Relaxed surfaces of AlAsO3 (Pnma)

Miller indices refer to the conventional cell with roughly a = 5.5 Å, b = 7.2 Å, c = 4.8 Å. A slab's termination, or an adsorbate's site, needn't be the most stable one. Unless it was free, the lattice is the bulk crystal's, which may come from another functional.

A (101) slab (12 Al, 12 As and 36 O atoms), relaxed in r2SCAN:
60
Lattice="7.2685 0 0 0 7.3959 0 0 0 24.9258" pbc="T T F"
O 4.673 2.73 6.61
O 3.966 6.942 6.851
Al 4.682 1.036 7.094
As 0.871 0.943 7.326
O 6.406 0.603 7.474
O 1.43 6.774 7.775
Al 3.099 6.326 8.186
As 4.872 3.224 8.301
As 1.268 3.707 8.601
O 3.781 4.651 8.638
O 3.771 1.716 8.688
O 0.813 1.893 9.014
O 7.053 4.472 9.021
As 6.033 6.736 9.262
O 3.407 6.728 9.918
O 0.319 6.775 10.137
O 5.672 0.851 10.198
O 1.864 4.318 10.232
Al 3.777 1.089 10.491
Al 3.676 4.861 10.586
Al 0.219 1.187 10.721
Al 0.096 4.78 10.802
O 4.259 3.102 11.032
O 5.557 5.532 10.99
O 6.973 3.004 11.271
O 1.988 1.453 11.355
O 4.166 0.34 12.319
As 1.919 6.386 12.325
As 5.525 2.692 12.352
O 3.307 5.16 12.44
O 6.941 0.375 12.486
As 1.891 2.843 12.574
O 0.532 5.195 12.607
As 5.553 6.545 12.601
O 5.622 4.082 13.571
O 3.339 2.531 13.655
O 1.922 0.004 13.936
O 0.625 2.433 13.894
Al 3.73 0.755 14.124
Al 3.853 4.348 14.205
Al 0.042 0.674 14.34
Al 0.143 4.447 14.435
O 5.499 1.217 14.694
O 2.037 4.684 14.728
O 3.953 6.156 14.789
O 7.041 6.203 15.008
As 2.399 6.195 15.664
O 3.419 1.063 15.905
O 4.447 3.642 15.911
O 0.137 3.82 16.238
O 0.146 0.884 16.288
As 4.902 1.828 16.325
As 1.238 2.311 16.625
Al 6.733 6.605 16.74
O 5.065 6.157 17.151
O 2.772 4.933 17.452
As 4.506 4.592 17.6
Al 1.048 4.499 17.832
O 0.332 5.99 18.075
O 1.039 2.805 18.316

A (101) slab (12 Al, 12 As and 36 O atoms), relaxed in r2SCAN with the first 28 atoms held:
60
Lattice="7.2685 0 0 0 7.3959 0 0 0 25.048" pbc="T T F"
O 4.072 0.37 10.546
O 6.831 0.37 10.546
As 5.451 2.714 10.629
As 1.817 6.412 10.629
As 1.817 2.821 10.751
O 0.438 5.166 10.834
O 3.196 5.166 10.834
As 5.451 6.519 10.751
O 5.451 4.087 11.875
O 0.438 2.461 11.961
O 3.196 2.461 11.961
O 1.817 0.079 12.148
Al 0 0.686 12.524
Al 3.634 0.686 12.524
Al 0 4.384 12.524
Al 3.634 4.384 12.524
O 5.451 1.293 12.9
O 4.072 6.307 13.087
O 6.831 6.307 13.087
O 1.817 4.681 13.173
O 4.072 3.602 14.214
O 6.831 3.602 14.214
As 1.817 2.249 14.297
As 5.451 5.947 14.297
As 5.451 2.356 14.419
As 1.817 6.054 14.419
O 0.438 1.002 14.502
O 3.196 1.002 14.502
As 1.419 2.684 6.757
O 0.133 1.673 7.134
As 1.91 6.722 7.063
O 2.646 0.99 7.362
O 1.174 4.052 7.84
O 3.116 5.959 8.055
O 0.471 6.588 8.256
O 5.242 0.845 8.387
Al 6.918 0.868 8.665
Al 3.652 1.251 8.891
Al 7.233 4.808 8.977
Al 3.84 4.828 9.109
O 3.979 3.104 9.219
O 5.512 5.488 9.178
O 6.697 3.144 9.472
O 1.871 1.461 9.674
O 5.505 7.307 15.374
O 3.063 5.624 15.576
O 0.344 5.664 15.829
O 1.877 3.28 15.87
Al 0.206 3.94 15.939
Al 3.598 3.96 16.071
Al 0.018 0.121 16.157
Al 3.284 0.504 16.383
O 1.608 0.527 16.661
O 4.105 2.18 16.792
O 6.75 2.809 16.993
O 4.808 4.716 17.208
O 6.28 0.382 17.686
O 3.767 7.095 17.914
As 5.544 2.046 17.985
As 5.053 6.084 18.291

A (111) slab (16 Al, 16 As and 48 O atoms), relaxed in r2SCAN with the first 28 atoms held:
80
Lattice="7.3959 0 0 3.2328 8.1418 0 0 0 26.9114" pbc="T T F"
O 7.026 0.394 11.068
O 4.322 3.365 11.305
O 3.154 5.801 11.482
As 4.682 1.588 11.764
As 0.877 1.533 11.873
O 8.168 7.116 11.937
O 7.026 2.857 12.311
O 5.948 5.339 12.398
Al 6.245 7.254 12.637
Al 9.943 7.254 12.637
O 3.309 1.027 12.876
O 2.23 3.509 12.963
O 4.322 7.391 13.337
As 8.38 4.833 13.401
As 4.574 4.778 13.51
O 6.103 0.565 13.792
O 4.935 3.001 13.969
O 9.626 5.971 14.206
Al 3.012 2.356 14.275
Al 6.71 2.356 14.275
O 7.026 6.883 14.343
O 1.089 1.712 14.58
O 7.317 4.148 14.757
As 4.682 8.077 15.039
As 8.273 8.022 15.148
O 4.935 5.463 15.212
O 3.793 1.204 15.586
O 2.715 3.686 15.673
As 7.443 0.255 6.801
O 3.018 6.711 6.962
O 4.94 4.499 7.13
O 3.161 2.205 7.57
O 6.091 0.925 7.654
O 7.846 5.192 7.697
Al 6.168 5.568 7.859
O 6.064 7.283 7.864
Al 9.429 5.75 8.047
As 4.319 3.347 8.301
Al 2.966 0.707 8.51
O 1.064 0.885 8.588
As 8.214 2.714 8.823
O 2.908 4.496 9.043
O 9.206 6.999 9.35
Al 6.103 0.739 9.442
O 6.662 2.553 9.747
O 5.591 5.148 9.721
O 4.297 0.903 9.867
As 4.364 6.539 10.107
As 7.751 6.48 10.266
O 1.784 2.448 10.433
O 8.137 4.724 10.664
Al 2.593 4.117 10.94
Al 6.292 4.008 10.998
O 5.442 7.547 11.045
Al 2.99 5.623 15.927
Al 6.697 5.56 15.962
O 3.277 7.524 16.148
O 6.386 1.825 16.165
As 5.101 3.096 16.452
O 8.553 5.71 16.748
As 1.419 3.093 16.946
O 1.799 1.38 17.109
O 6.068 7.022 17.231
O 6.272 4.264 17.316
Al 6.885 0.657 17.506
Al 3.448 0.726 17.665
O 3.86 5.349 17.696
O 4.358 2.372 17.918
O 8.416 8.09 18.015
As 8.751 6.235 18.53
O 2.07 3.623 18.611
As 5.023 6.464 18.601
Al 3.771 3.815 18.815
O 3.703 7.891 18.784
O 7.23 2.112 18.869
Al 6.637 3.869 19.046
O 7.394 5.47 19.306
O 2.743 0.815 19.395
As 1.115 1.084 19.902
O 5.106 4.011 19.863

A (010) slab (8 Al, 8 As and 24 O atoms), relaxed in r2SCAN:
40
Lattice="4.8897 0 0 0 5.5489 0 0 0 28.457" pbc="T T F"
As 3.298 3.222 6.623
O 3.011 4.905 6.647
O 4.675 3.184 7.629
O 2.083 1.646 8.024
Al 2.949 0.142 8.255
Al 0.594 2.157 8.776
O 4.495 0.71 8.995
O 2.417 4.238 9.078
As 2.719 3.039 10.334
O 0.863 2.776 10.5
As 0.052 5.338 10.647
O 1.668 0.33 10.816
O 4.115 0.971 11.884
O 3.121 3.828 11.894
Al 0.123 2.562 12.395
Al 2.489 5.543 12.405
O 0.674 4.306 12.811
O 1.724 1.641 12.93
O 4.208 2.445 14.227
O 3.127 5.219 14.23
As 0.062 5.424 14.169
As 2.383 2.649 14.288
O 0.72 4.415 15.527
O 1.77 1.532 15.646
Al 4.846 2.768 16.052
Al 2.322 5.336 16.062
O 4.213 1.053 16.563
O 3.219 3.746 16.573
O 0.777 3.104 17.641
As 2.393 2.564 17.81
O 1.582 0.002 17.957
As 4.616 0.265 18.123
O 0.027 1.464 19.379
O 2.839 3.485 19.462
Al 1.851 4.932 19.681
Al 4.386 2.916 20.202
O 0.362 4.42 20.433
O 2.659 0.41 20.828
As 4.037 0.448 21.834
O 4.324 2.131 21.81

A (201) slab (20 Al, 20 As and 60 O atoms), relaxed in r2SCAN with the first 34 atoms held:
100
Lattice="7.2685 0 0 0 11.244 0 0 0 25.9854" pbc="T T F"
O 4.072 2.696 11.226
O 6.831 2.696 11.226
O 5.451 6.644 11.269
As 1.817 1.444 11.746
O 4.072 9.138 11.691
O 6.831 9.138 11.691
As 5.451 1.585 11.826
Al 0 7.136 11.786
Al 3.634 7.136 11.786
O 0.438 5.135 11.882
O 3.196 5.135 11.882
O 0.438 0.332 12.346
O 3.196 0.332 12.346
O 1.817 7.629 12.303
O 1.817 2.945 12.835
Al 0 3.641 12.993
Al 3.634 3.641 12.993
As 5.451 9.192 12.953
As 1.817 9.334 13.033
O 5.451 4.337 13.15
O 4.072 6.949 13.639
O 6.831 6.949 13.639
O 5.451 10.897 13.682
O 4.072 2.146 14.104
O 6.831 2.146 14.104
Al 0 0.145 14.199
Al 3.634 0.145 14.199
As 1.817 5.697 14.159
As 5.451 5.838 14.239
O 0.438 9.388 14.295
O 3.196 9.388 14.295
O 1.817 0.638 14.716
O 0.438 4.585 14.76
O 3.196 4.585 14.76
As 4.714 5.545 5.888
O 6.355 5.169 6.234
O 4.015 4.125 6.549
As 1.419 1.534 6.986
O 1.687 11.06 7.098
O 4.253 6.698 7.496
Al 7.207 5.747 7.624
O 6.826 7.478 7.582
O 1.626 5.581 7.701
O 2.896 1.992 7.798
O 3.68 9.171 7.79
Al 3.968 3.297 8.075
Al 2.575 10.373 8.385
O 0.382 1.599 8.482
As 5.501 0.627 8.571
Al 2.965 6.09 8.581
As 4.728 8.098 8.629
As 0.636 8.353 8.643
O 5.353 2.421 8.811
O 6.847 9.727 9.049
O 6.624 4.746 9.075
O 3.962 4.72 9.207
O 3.875 0.02 9.358
Al 7.177 3.006 9.432
O 3.336 7.292 9.87
O 1.574 3.444 10.013
O 0.412 7.32 10.046
O 1.827 10.288 10.153
O 6.027 0.431 10.348
As 5.312 4.892 10.501
As 1.757 5.025 10.613
Al 0.083 10.453 10.593
Al 3.397 10.557 10.89
Al 7.031 7.969 15.095
As 5.391 2.257 15.372
Al 3.717 8.072 15.393
As 1.678 2.39 15.484
O 2.393 6.85 15.637
O 5.461 8.238 15.832
O 4.046 11.206 15.939
O 5.209 3.838 15.973
O 6.97 11.234 16.116
Al 3.543 4.276 16.553
O 0.241 7.262 16.627
O 0.327 2.562 16.778
O 2.99 2.535 16.911
O 3.213 8.798 16.936
O 1.718 4.86 17.175
As 4.27 10.172 17.342
Al 6.6 1.191 17.405
As 1.867 6.655 17.415
As 1.094 10.427 17.356
O 4.017 5.683 17.503
Al 6.209 8.152 17.601
Al 0.333 3.985 17.91
O 6.531 5.289 18.187
O 0.046 9.355 18.196
O 5.261 1.701 18.285
Al 3.572 1.535 18.362
O 3.192 11.048 18.404
O 0.619 0.584 18.49
O 5.321 7.466 18.887
As 5.053 5.748 18.999
O 0.381 3.157 19.436
O 2.721 2.113 19.751
As 1.08 1.737 20.097
